Relaxed structures from a DFT study of an O vacancy holding one H in amorphous In-Ga-Zn oxide (In:Ga:Zn = 3:1:2)

They can include metastable forms and reference structures, such as a clean host or a free molecule. Learned potentials proposed many of the starting structures, and made any amorphous part.

A periodic cell (Ga12In36O96Zn24), relaxed in r2SCAN:
168
Lattice="12.9333 0 0 0 12.9333 0 0 0 12.9333" pbc="T T T"
O 4.846 8.481 0.023
O 7.212 6.706 0.216
O 7.982 4.082 0.315
Ga 1.056 4.781 0.272
O 7.108 10.6 0.367
O 7.587 0.824 0.637
Zn 3.307 2.515 0.73
In 6.097 4.801 0.79
O 12.279 5.171 1.036
O 4.314 5.67 0.972
O 10.626 12.635 0.995
O 10.439 3.099 1.174
O 1.778 6.535 1.232
Zn 11.209 6.756 1.156
In 8.929 11.407 1.21
O 0.169 0.567 1.315
Zn 8.531 7.684 1.303
O 12.168 8.475 1.326
Ga 12.828 11.675 1.28
In 1.312 8.643 1.382
Zn 5.907 9.304 1.394
O 1.882 3.752 1.596
O 9.708 9.409 1.629
O 1.678 11.021 1.924
In 3.613 11.835 1.98
O 3.098 1.004 2.123
O 5.591 12.652 2.12
In 8.884 4.198 2.236
In 10.878 1.338 2.273
O 9.634 6.215 2.265
Ga 7.241 1.017 2.477
In 3.111 5.461 2.642
O 7.163 8.391 2.603
O 4.753 10.133 2.814
O 12.219 10.834 2.833
O 8.764 2.178 2.886
O 6.904 4.899 2.876
Ga 11.175 9.316 2.851
In 12.842 4.348 2.963
O 8.05 12.194 2.975
In 1.217 1.204 3.075
O 12.484 2.372 3.282
O 1.669 8.696 3.44
Zn 4.167 1.904 3.547
O 6.068 1.975 3.538
O 4.275 6.889 3.669
In 6.399 6.811 3.811
In 6.151 11.449 3.804
O 4.066 3.935 3.853
O 1.38 5.426 4.028
O 11.721 7.856 3.962
O 10.586 0.402 4.129
Zn 8.313 9.031 4.056
In 1.034 10.74 4.143
O 11.215 4.727 4.164
In 3.699 8.822 4.258
O 10.019 9.945 4.285
In 10.202 6.505 4.356
O 2.488 1.854 4.666
In 6.211 3.699 4.739
O 0.634 12.765 4.664
Zn 9.171 2.103 4.783
O 8.321 7.207 4.842
In 9.164 11.916 4.849
In 0.69 7.467 4.946
O 3.053 10.728 4.888
O 7.473 10.442 5.122
In 2.433 3.89 5.293
O 8.063 0.63 5.448
O 5.512 8.36 5.404
O 5.298 12.458 5.422
O 8.245 3.744 5.609
O 6.17 5.63 5.626
In 11.797 0.577 5.829
O 0.213 9.666 5.781
Zn 11.213 9.852 5.783
O 2.562 7.648 5.959
Zn 1.861 0.637 6.074
O 10.692 2.421 6.072
In 11.67 4.371 6.23
O 0.602 3.624 6.252
In 4.42 6.651 6.263
Ga 4.033 11.444 6.276
O 10.238 5.911 6.48
O 10.624 11.772 6.458
O 5.594 2.677 6.55
In 8.062 5.744 6.625
In 6.486 0.813 6.727
O 3.56 4.803 6.729
O 12.837 6.677 6.766
In 6.763 9.271 6.814
O 2.823 12.381 7.234
O 0.251 0.867 7.395
O 2.97 2.228 7.457
In 9.191 2.827 7.513
O 4.893 10.316 7.516
O 11.002 9.219 7.619
Zn 1.58 7.086 7.719
Zn 11.187 7.25 7.719
O 7.622 7.551 7.696
Zn 0.212 9.872 7.723
Zn 1.03 2.662 7.821
Ga 4.426 3.47 7.777
O 7.799 10.634 8.09
O 8.012 1.309 8.162
O 4.462 7.506 8.201
In 9.965 10.918 8.312
O 5.33 0.11 8.397
Ga 3.587 0.738 8.411
O 8.487 4.58 8.396
O 10.974 3.273 8.677
O 1.589 8.825 8.746
O 5.362 4.768 8.757
In 3.606 9.303 8.908
O 2.333 5.846 9.006
Zn 0.464 12.812 9.124
O 12.757 11.042 9.186
In 6.101 11.261 9.225
Ga 4.157 6.047 9.292
O 10.039 6.919 9.302
Ga 8.281 7.394 9.402
Zn 10.371 4.919 9.481
O 0.898 3.288 9.629
O 2.258 0.541 9.69
O 4.187 2.583 9.712
Zn 7.04 4.343 9.684
O 9.97 12.344 9.716
O 12.32 5.788 9.784
Zn 11.976 2.441 10.046
In 8.339 0.775 10.088
Ga 1.019 5.122 10.057
O 5.133 9.71 10.31
Zn 2.395 2.448 10.464
O 7.451 6.103 10.495
O 7.806 8.726 10.596
O 2.641 10.774 10.557
In 0.775 9.845 10.728
O 7.113 2.638 10.755
O 7.188 12.076 10.84
O 12.525 0.781 10.854
Zn 11.278 6.965 10.892
O 4.507 6.634 10.967
O 12.092 8.672 11.031
Ga 5.331 2.347 11.179
Zn 8.007 10.394 11.407
In 3.075 12.656 11.447
O 4.984 0.569 11.459
O 9.732 1.483 11.482
O 10.219 4.761 11.492
In 6.213 7.706 11.517
In 10.902 12.584 11.65
O 1.892 5.313 11.692
Zn 3.816 9.802 11.939
Zn 8.649 5.763 12.093
O 9.695 10.876 12.147
O 2.342 1.573 12.229
O 12.865 3.339 12.228
O 2.075 8.745 12.372
Zn 0.429 1.477 12.545
O 12.533 11.052 12.497
Zn 8.384 2.341 12.553
In 3.226 6.863 12.569
O 10.105 7.337 12.557
In 11.01 9.346 12.635
Ga 11.238 3.959 12.746
O 4.969 3.125 12.843
O 4.059 11.492 12.921
In 6.083 12.429 12.853

A periodic cell (Ga12HIn36O95Zn24, charge +1), relaxed in r2SCAN:
168
Lattice="12.9333 0 0 0 12.9333 0 0 0 12.9333" pbc="T T T"
O 4.808 8.437 0.03
O 4 11.455 0.015
Ga 0.772 4.44 0.073
O 7.135 6.629 0.115
O 7.942 3.978 0.433
O 7.144 10.498 0.375
O 7.614 0.586 0.645
Zn 10.838 6.007 0.584
Zn 3.317 2.593 0.777
In 6.013 4.77 0.765
O 4.117 5.38 0.806
O 12.554 5.466 1.051
O 10.675 12.632 1.102
Zn 8.537 7.613 1.193
H 12.463 8.725 1.175
In 8.92 11.436 1.233
O 0.144 0.632 1.436
O 10.662 3.302 1.431
O 2.062 6.963 1.407
In 1.357 8.878 1.383
Zn 5.872 9.266 1.388
Ga 12.768 11.747 1.394
O 1.724 3.661 1.487
O 9.871 9.47 1.702
O 1.659 11.074 1.939
In 3.597 11.866 2.008
O 9.544 6.116 2.123
O 5.6 12.601 2.136
O 3.088 1.014 2.161
In 10.905 1.391 2.372
Ga 7.228 0.927 2.494
In 8.753 4.149 2.461
O 7.244 8.428 2.519
In 3.086 5.57 2.597
O 8.776 2.027 2.791
In 12.778 4.354 2.792
O 6.706 5.025 2.752
O 4.732 10.124 2.815
O 12.247 10.869 2.946
In 1.238 1.28 3.15
Ga 11.102 9.473 3.079
O 8.043 12.139 3.053
O 6.062 2.01 3.43
O 12.509 2.419 3.48
O 1.629 8.84 3.515
Zn 4.17 1.912 3.559
O 4.003 3.964 3.742
O 4.287 6.947 3.664
In 6.398 6.9 3.761
O 11.723 7.9 3.813
In 6.11 11.41 3.85
O 1.336 5.459 3.95
O 11.293 4.851 4.102
In 10.171 6.542 4.149
Zn 8.273 9.117 4.066
O 10.582 0.491 4.245
In 3.663 8.871 4.268
In 1.059 10.802 4.267
In 6.162 3.8 4.533
O 9.974 10.038 4.455
O 2.533 1.901 4.728
O 8.375 4.078 4.726
O 8.331 7.274 4.747
O 0.663 12.821 4.745
Zn 9.174 2.252 4.788
In 0.664 7.478 4.865
O 3.102 10.799 4.961
In 9.13 12.025 4.959
In 2.355 3.976 5.174
O 7.462 10.494 5.198
O 5.527 8.436 5.398
O 8.115 0.807 5.522
O 5.355 12.516 5.46
O 6.169 5.663 5.569
O 0.154 9.698 5.837
In 11.839 0.702 5.874
O 2.531 7.673 5.933
Zn 11.187 10.015 5.946
Zn 1.924 0.682 6.136
In 11.755 4.571 6.1
O 10.71 2.601 6.174
In 4.436 6.727 6.207
O 0.63 3.725 6.32
O 5.724 2.781 6.415
In 8.098 5.738 6.434
O 10.217 5.998 6.366
Ga 4.089 11.525 6.35
O 3.541 4.885 6.575
O 10.609 11.9 6.585
O 12.788 6.704 6.712
In 6.521 0.889 6.775
In 6.791 9.288 6.866
O 2.904 12.485 7.318
O 0.285 0.964 7.443
O 3.067 2.305 7.489
Ga 4.457 3.57 7.51
Zn 1.563 7.126 7.649
Zn 11.057 7.314 7.608
O 7.65 7.515 7.638
O 4.94 10.358 7.572
O 10.952 9.267 7.734
Zn 1.135 2.739 7.834
In 9.402 2.67 7.764
Zn 0.224 9.876 7.759
O 8.278 4.366 8.025
O 4.47 7.516 8.181
O 7.847 10.646 8.172
O 8.081 1.221 8.268
O 5.403 0.157 8.424
In 9.98 11.019 8.444
Ga 3.68 0.861 8.532
O 5.242 4.703 8.734
O 1.602 8.825 8.752
O 2.292 5.871 8.949
In 3.632 9.321 8.924
Zn 0.541 12.807 9.108
O 10.807 3.143 9.202
O 12.76 11.073 9.187
Ga 4.114 6.053 9.253
O 10.004 6.774 9.263
In 6.135 11.299 9.281
Ga 8.239 7.29 9.357
Zn 6.991 4.248 9.468
O 2.259 0.602 9.719
O 0.942 3.34 9.659
O 4.215 2.469 9.807
Zn 10.586 4.926 9.761
O 10.053 12.493 9.857
O 12.322 5.863 9.956
Ga 1.032 5.187 10.058
In 8.38 0.781 10.236
Zn 12.198 2.373 10.19
O 5.171 9.697 10.347
O 7.39 5.954 10.376
Zn 2.432 2.497 10.526
O 2.683 10.805 10.484
O 7.804 8.617 10.578
In 0.817 9.848 10.704
O 7.146 2.551 10.791
Zn 11.206 7.234 10.774
O 12.622 0.654 10.944
O 4.406 6.654 10.934
O 7.297 12.007 10.893
O 11.991 8.892 11.007
Ga 5.343 2.207 11.22
O 5.041 0.402 11.405
Zn 8.081 10.267 11.435
In 3.067 12.65 11.45
In 6.133 7.706 11.466
O 1.813 5.212 11.737
O 9.809 1.663 11.833
O 10.187 4.801 11.787
In 11.001 12.519 11.77
Zn 3.787 9.774 11.931
Zn 8.405 5.522 12.022
O 12.553 3.126 12.195
O 9.726 10.857 12.212
O 2.377 1.588 12.274
O 2.018 8.8 12.26
Ga 10.691 3.189 12.535
Zn 0.498 1.367 12.624
In 3.126 6.838 12.569
O 10.071 7.486 12.557
O 12.548 11.094 12.615
Zn 8.009 2.225 12.675
In 11.1 9.356 12.802
O 5.086 2.922 12.914
In 6.056 12.263 12.857

A periodic cell (Ga12HIn36O95Zn24, charge +1), relaxed in HSE06:
168
Lattice="12.9333 0 0 0 12.9333 0 0 0 12.9333" pbc="T T T"
O 4.839 8.439 0.023
O 4.02 11.46 0.024
Ga 0.763 4.426 0.07
O 7.125 6.594 0.097
O 7.91 3.963 0.435
O 7.151 10.525 0.388
Zn 10.83 5.989 0.591
O 7.569 0.615 0.65
Zn 3.288 2.554 0.765
In 5.998 4.751 0.775
O 4.132 5.413 0.818
O 12.546 5.438 1.056
O 10.592 12.708 1.055
Zn 8.529 7.564 1.175
H 12.481 8.751 1.218
In 8.927 11.445 1.234
O 0.145 0.596 1.444
O 10.609 3.28 1.413
O 2.07 6.947 1.413
In 1.367 8.847 1.395
Zn 5.885 9.273 1.396
Ga 12.875 11.709 1.4
O 1.714 3.64 1.468
O 9.91 9.523 1.718
O 1.707 11.04 1.931
In 3.619 11.865 2.006
O 9.54 6.088 2.132
O 3.073 0.994 2.188
O 5.598 12.601 2.157
In 10.884 1.391 2.366
Ga 7.215 0.935 2.497
In 8.732 4.133 2.451
O 7.264 8.406 2.506
In 3.117 5.591 2.607
O 6.7 5.024 2.749
O 8.759 2.028 2.807
In 12.813 4.364 2.796
O 4.749 10.132 2.834
O 12.29 10.886 2.954
O 8.039 12.145 3.048
Ga 11.132 9.502 3.091
In 1.219 1.275 3.154
O 6.048 2.023 3.43
O 12.501 2.429 3.426
O 1.638 8.842 3.529
Zn 4.15 1.936 3.561
O 4.315 6.973 3.648
O 4.001 3.982 3.749
In 6.416 6.897 3.757
O 11.723 7.919 3.828
O 1.359 5.465 3.94
In 6.121 11.419 3.858
Zn 8.3 9.115 4.048
O 11.344 4.886 4.105
In 10.189 6.542 4.134
O 10.59 0.499 4.245
In 3.675 8.873 4.274
In 1.077 10.802 4.289
In 6.167 3.804 4.531
O 9.991 10.062 4.455
O 2.496 1.937 4.722
O 8.373 4.082 4.712
O 8.354 7.268 4.73
O 0.665 12.823 4.747
Zn 9.158 2.248 4.793
In 0.671 7.482 4.867
In 9.133 12.034 4.938
O 3.108 10.787 4.975
In 2.347 3.998 5.174
O 7.472 10.48 5.179
O 5.531 8.429 5.407
O 8.114 0.791 5.532
O 5.375 12.5 5.471
O 6.181 5.668 5.559
O 0.157 9.734 5.848
In 11.825 0.691 5.882
O 2.546 7.658 5.915
Zn 11.189 10.035 5.963
Zn 1.917 0.699 6.134
In 11.74 4.561 6.09
O 10.701 2.6 6.184
In 4.449 6.728 6.204
O 0.629 3.778 6.338
O 5.719 2.775 6.404
In 8.109 5.752 6.418
O 10.226 5.991 6.36
Ga 4.097 11.526 6.355
O 3.554 4.891 6.554
O 10.588 11.919 6.586
O 12.79 6.752 6.707
In 6.526 0.894 6.776
In 6.795 9.292 6.85
O 2.92 12.508 7.297
O 0.269 0.972 7.437
O 3.061 2.314 7.494
Ga 4.449 3.571 7.486
Zn 1.575 7.125 7.643
Zn 11.046 7.334 7.598
O 7.662 7.526 7.63
O 4.937 10.349 7.565
O 10.909 9.292 7.737
In 9.406 2.691 7.776
Zn 1.126 2.75 7.83
Zn 0.271 9.893 7.758
O 8.256 4.364 7.984
O 4.464 7.492 8.176
O 7.822 10.645 8.16
O 8.093 1.241 8.266
O 5.404 0.15 8.409
In 9.927 11.03 8.418
Ga 3.683 0.868 8.53
O 5.203 4.673 8.75
O 1.643 8.824 8.751
O 2.282 5.86 8.949
In 3.66 9.301 8.921
Zn 0.534 12.807 9.116
O 10.812 3.171 9.188
O 12.817 11.052 9.203
Ga 4.099 6.043 9.255
O 10.006 6.793 9.273
In 6.127 11.299 9.271
Zn 6.975 4.25 9.434
Ga 8.236 7.295 9.354
O 2.268 0.573 9.714
O 0.937 3.335 9.665
O 4.199 2.435 9.817
Zn 10.606 4.944 9.785
O 10.028 12.457 9.863
O 12.328 5.87 9.99
Ga 1.031 5.18 10.066
In 8.371 0.769 10.222
Zn 12.184 2.378 10.196
O 5.168 9.713 10.326
O 7.39 5.945 10.353
Zn 2.415 2.459 10.524
O 2.689 10.793 10.517
O 7.781 8.606 10.586
In 0.849 9.821 10.7
O 7.128 2.536 10.778
Zn 11.205 7.257 10.783
O 12.584 0.649 10.943
O 4.392 6.672 10.927
O 7.287 12.006 10.875
O 12.049 8.872 11.074
Ga 5.333 2.2 11.222
O 5.043 0.399 11.423
Zn 8.07 10.268 11.444
In 3.086 12.634 11.442
In 6.133 7.678 11.472
O 1.804 5.211 11.745
O 9.782 1.68 11.787
O 10.175 4.801 11.799
In 10.979 12.514 11.783
Zn 3.803 9.771 11.943
Zn 8.372 5.472 12.003
O 12.535 3.114 12.201
O 9.725 10.843 12.212
O 2.354 1.537 12.269
O 2.04 8.784 12.282
Ga 10.673 3.18 12.528
Zn 0.472 1.348 12.627
In 3.124 6.831 12.571
O 10.088 7.506 12.597
O 12.528 11.103 12.644
Zn 8 2.22 12.651
In 11.106 9.373 12.821
O 5.045 2.939 12.897
In 6.06 12.269 12.865

A periodic cell (Ga12In36O96Zn24), relaxed in HSE06:
168
Lattice="12.9333 0 0 0 12.9333 0 0 0 12.9333" pbc="T T T"
O 4.886 8.482 0.013
O 4.08 11.501 0.011
O 7.219 6.681 0.21
O 7.967 4.07 0.313
Ga 1.067 4.765 0.267
O 7.126 10.619 0.377
O 7.516 0.875 0.636
Zn 3.3 2.498 0.723
In 6.093 4.785 0.791
O 12.297 5.176 1.033
O 4.324 5.666 0.966
O 10.532 12.701 0.962
Zn 11.202 6.748 1.143
O 10.454 3.118 1.203
O 1.798 6.497 1.236
In 8.942 11.386 1.221
O 0.145 0.548 1.332
Zn 8.541 7.666 1.298
O 12.177 8.457 1.34
Ga 12.926 11.648 1.295
In 1.306 8.559 1.401
Zn 5.914 9.311 1.405
O 1.891 3.748 1.589
O 9.732 9.413 1.638
O 1.724 11.082 1.992
In 3.648 11.855 1.992
O 3.095 1.012 2.148
O 5.601 12.655 2.143
In 8.872 4.187 2.216
In 10.871 1.34 2.272
O 9.637 6.193 2.259
Ga 7.228 1.028 2.476
In 3.13 5.46 2.641
O 7.18 8.374 2.597
O 4.775 10.147 2.835
O 12.252 10.823 2.823
O 8.755 2.185 2.888
In 12.857 4.344 2.942
O 6.904 4.898 2.866
Ga 11.192 9.323 2.859
O 8.051 12.196 2.965
In 1.21 1.195 3.08
O 12.493 2.378 3.26
O 1.678 8.7 3.434
O 6.059 1.992 3.542
Zn 4.149 1.937 3.564
O 4.296 6.908 3.632
In 6.408 6.806 3.801
In 6.166 11.46 3.817
O 4.06 3.957 3.865
O 1.381 5.424 4.009
O 11.723 7.863 3.972
O 10.589 0.411 4.128
O 11.235 4.732 4.139
Zn 8.327 9.023 4.055
In 1.06 10.754 4.149
In 10.221 6.499 4.336
In 3.715 8.821 4.257
O 10.028 9.96 4.28
O 2.449 1.898 4.669
In 6.217 3.702 4.74
O 0.635 12.773 4.671
Zn 9.147 2.088 4.788
O 8.344 7.187 4.823
In 9.167 11.921 4.828
O 3.061 10.703 4.912
In 0.697 7.497 4.953
O 7.482 10.434 5.113
In 2.406 3.924 5.286
O 8.05 0.606 5.446
O 5.523 8.345 5.403
O 5.308 12.447 5.428
O 8.243 3.737 5.616
O 6.183 5.631 5.614
In 11.79 0.564 5.829
O 0.219 9.7 5.771
Zn 11.221 9.876 5.785
O 2.585 7.637 5.93
Zn 1.86 0.661 6.083
O 10.675 2.402 6.086
In 11.632 4.321 6.173
O 0.595 3.712 6.296
In 4.434 6.649 6.253
Ga 4.037 11.448 6.283
O 5.592 2.673 6.541
O 10.26 5.891 6.455
O 10.604 11.789 6.451
In 8.079 5.75 6.603
In 6.483 0.816 6.722
O 3.568 4.809 6.704
O 12.851 6.791 6.775
In 6.763 9.272 6.801
O 2.845 12.414 7.225
O 0.235 0.884 7.388
O 2.958 2.24 7.464
In 9.179 2.838 7.526
O 4.896 10.304 7.503
O 10.976 9.246 7.613
Ga 4.412 3.47 7.747
Zn 1.6 7.103 7.719
Zn 11.169 7.269 7.695
O 7.631 7.553 7.678
Zn 0.233 9.871 7.718
Zn 1.018 2.68 7.82
O 7.782 10.627 8.081
O 8.014 1.31 8.151
O 4.451 7.481 8.189
In 9.927 10.927 8.285
O 5.334 0.099 8.379
Ga 3.599 0.76 8.428
O 8.469 4.594 8.369
O 10.931 3.25 8.707
O 1.629 8.847 8.747
O 5.311 4.733 8.788
In 3.632 9.284 8.894
O 2.318 5.837 9.003
Zn 0.463 12.816 9.125
O 12.788 11.037 9.181
In 6.098 11.263 9.215
Ga 4.135 6.04 9.293
O 10.032 6.924 9.293
Ga 8.27 7.391 9.391
Zn 10.391 4.921 9.497
O 0.886 3.28 9.643
O 2.264 0.515 9.693
O 4.175 2.522 9.706
Zn 7.028 4.341 9.66
O 9.952 12.306 9.722
O 12.311 5.774 9.815
In 8.332 0.749 10.063
Zn 11.958 2.432 10.064
Ga 1.012 5.114 10.062
O 5.095 9.759 10.288
Zn 2.379 2.415 10.463
O 7.45 6.098 10.485
O 7.76 8.723 10.577
O 2.612 10.779 10.636
O 7.092 2.63 10.732
In 0.774 9.868 10.729
O 7.187 12.064 10.825
O 12.491 0.764 10.871
Zn 11.275 7 10.873
O 4.492 6.67 10.95
O 12.141 8.67 11.078
Ga 5.32 2.328 11.173
Zn 8.016 10.385 11.411
O 4.987 0.553 11.471
O 9.69 1.468 11.455
O 10.223 4.753 11.513
In 6.224 7.672 11.53
In 3.088 12.647 11.457
O 1.89 5.315 11.691
In 10.86 12.592 11.669
Zn 3.821 9.802 11.965
Zn 8.647 5.744 12.085
O 2.33 1.54 12.233
O 12.861 3.327 12.248
O 9.712 10.851 12.153
O 2.106 8.72 12.435
Zn 8.332 2.335 12.511
O 12.541 11.044 12.538
Zn 0.416 1.457 12.554
In 3.239 6.853 12.571
O 10.109 7.359 12.556
In 11.04 9.352 12.658
O 4.952 3.134 12.819
Ga 11.245 3.964 12.767
In 6.092 12.428 12.859

A periodic cell (Ga12In36O96Zn24), relaxed in r2SCAN:
168
Lattice="12.9333 0 0 0 12.9333 0 0 0 12.9333" pbc="T T T"
O 4.81 8.454 0.021
O 4.01 11.466 0.005
Ga 0.793 4.432 0.099
O 7.205 6.715 0.172
O 8.013 4.065 0.444
O 7.117 10.543 0.377
O 7.587 0.683 0.626
Zn 3.349 2.582 0.752
In 6.095 4.831 0.76
O 4.208 5.459 0.845
O 12.537 5.354 1.112
Zn 11.206 6.644 1.061
O 10.65 12.637 1.057
In 8.923 11.412 1.24
Zn 8.515 7.678 1.322
O 0.162 0.593 1.384
O 10.628 3.286 1.38
O 2.041 6.888 1.405
O 12.164 8.48 1.354
In 1.314 8.803 1.399
Zn 5.865 9.279 1.387
Ga 12.789 11.705 1.353
O 1.788 3.653 1.486
O 9.703 9.418 1.658
O 1.666 11.029 1.915
In 3.599 11.844 2.003
O 3.107 1.003 2.138
O 5.598 12.612 2.133
O 9.622 6.245 2.248
In 10.892 1.393 2.319
In 8.837 4.216 2.448
Ga 7.242 0.966 2.479
In 3.12 5.546 2.61
O 7.169 8.46 2.6
O 8.777 2.077 2.801
O 6.766 5.053 2.778
O 4.728 10.127 2.82
In 12.831 4.345 2.877
Ga 11.187 9.331 2.87
O 12.228 10.856 2.898
O 8.045 12.179 3.027
In 1.247 1.262 3.104
O 12.512 2.391 3.425
Zn 4.183 1.906 3.547
O 6.077 2 3.47
O 1.629 8.8 3.52
O 4.287 6.927 3.711
O 4.048 3.955 3.773
In 6.407 6.908 3.829
In 6.14 11.406 3.827
O 1.394 5.437 3.994
Zn 8.345 9.119 4.043
O 11.682 7.94 4.059
O 10.606 0.473 4.181
O 11.334 4.857 4.172
In 1.035 10.778 4.225
In 10.174 6.533 4.314
In 3.663 8.86 4.276
O 10.026 10.051 4.298
In 6.203 3.803 4.548
O 2.536 1.886 4.697
O 0.676 12.807 4.697
Zn 9.18 2.251 4.766
O 8.401 4.101 4.777
O 8.324 7.308 4.838
In 0.677 7.468 4.92
O 3.093 10.792 4.937
In 9.18 12.002 4.903
In 2.416 3.949 5.223
O 7.497 10.495 5.177
O 5.521 8.432 5.422
O 5.369 12.501 5.441
O 8.169 0.783 5.539
O 6.183 5.653 5.62
In 11.85 0.669 5.827
O 0.194 9.709 5.84
Zn 11.194 9.893 5.807
O 2.544 7.672 5.97
Zn 1.926 0.652 6.095
O 10.711 2.556 6.111
In 11.766 4.521 6.184
In 4.439 6.718 6.243
O 0.653 3.679 6.306
Ga 4.099 11.501 6.319
O 5.771 2.786 6.454
In 8.098 5.724 6.518
O 10.23 5.956 6.461
O 10.649 11.869 6.524
O 3.581 4.862 6.639
In 6.543 0.872 6.752
O 12.818 6.674 6.763
In 6.826 9.286 6.843
O 2.913 12.462 7.284
O 0.305 0.922 7.406
O 3.093 2.291 7.459
Ga 4.509 3.549 7.592
O 4.948 10.35 7.553
In 9.425 2.615 7.725
Zn 1.578 7.128 7.699
Zn 11.123 7.309 7.674
O 7.636 7.516 7.676
O 10.974 9.268 7.651
Zn 1.141 2.694 7.829
Zn 0.2 9.892 7.751
O 8.403 4.376 8.138
O 4.477 7.524 8.209
O 7.872 10.643 8.154
O 8.072 1.229 8.279
O 5.412 0.148 8.403
In 10.034 11.024 8.389
Ga 3.685 0.832 8.485
O 5.328 4.732 8.762
O 1.597 8.846 8.756
O 11.022 3.178 8.913
In 3.626 9.336 8.918
O 2.333 5.878 8.988
Zn 0.529 12.806 9.106
O 12.723 11.074 9.193
Ga 4.158 6.054 9.278
O 10.023 6.833 9.274
In 6.154 11.29 9.251
Ga 8.268 7.346 9.387
O 0.993 3.322 9.648
Zn 7.075 4.305 9.572
Zn 10.496 4.903 9.554
O 2.281 0.587 9.692
O 4.248 2.498 9.755
O 12.329 5.805 9.837
O 10.047 12.486 9.826
Ga 1.042 5.165 10.05
In 8.389 0.795 10.247
Zn 12.196 2.421 10.166
O 5.152 9.732 10.338
O 7.429 6.034 10.444
Zn 2.473 2.479 10.501
O 2.642 10.799 10.513
O 7.802 8.672 10.596
In 0.776 9.836 10.725
O 7.161 2.58 10.798
O 12.615 0.681 10.905
Zn 11.273 7.046 10.856
O 7.264 12.05 10.884
O 4.441 6.634 10.968
O 11.984 8.792 10.957
Ga 5.357 2.25 11.202
O 5.018 0.458 11.42
Zn 8.034 10.325 11.438
In 3.066 12.648 11.443
O 10.08 4.654 11.464
In 6.165 7.699 11.491
O 1.79 5.237 11.748
In 10.991 12.55 11.75
O 9.834 1.68 11.78
Zn 3.769 9.777 11.936
Zn 8.639 5.756 12.096
O 12.568 3.148 12.175
O 9.703 10.885 12.181
O 2.378 1.592 12.252
O 1.998 8.781 12.291
Ga 10.698 3.298 12.489
O 10.114 7.322 12.517
Zn 0.49 1.381 12.59
In 3.138 6.834 12.581
O 12.532 11.062 12.567
Zn 8.066 2.314 12.66
In 11.015 9.335 12.688
O 5.092 2.991 12.884
In 6.051 12.322 12.863
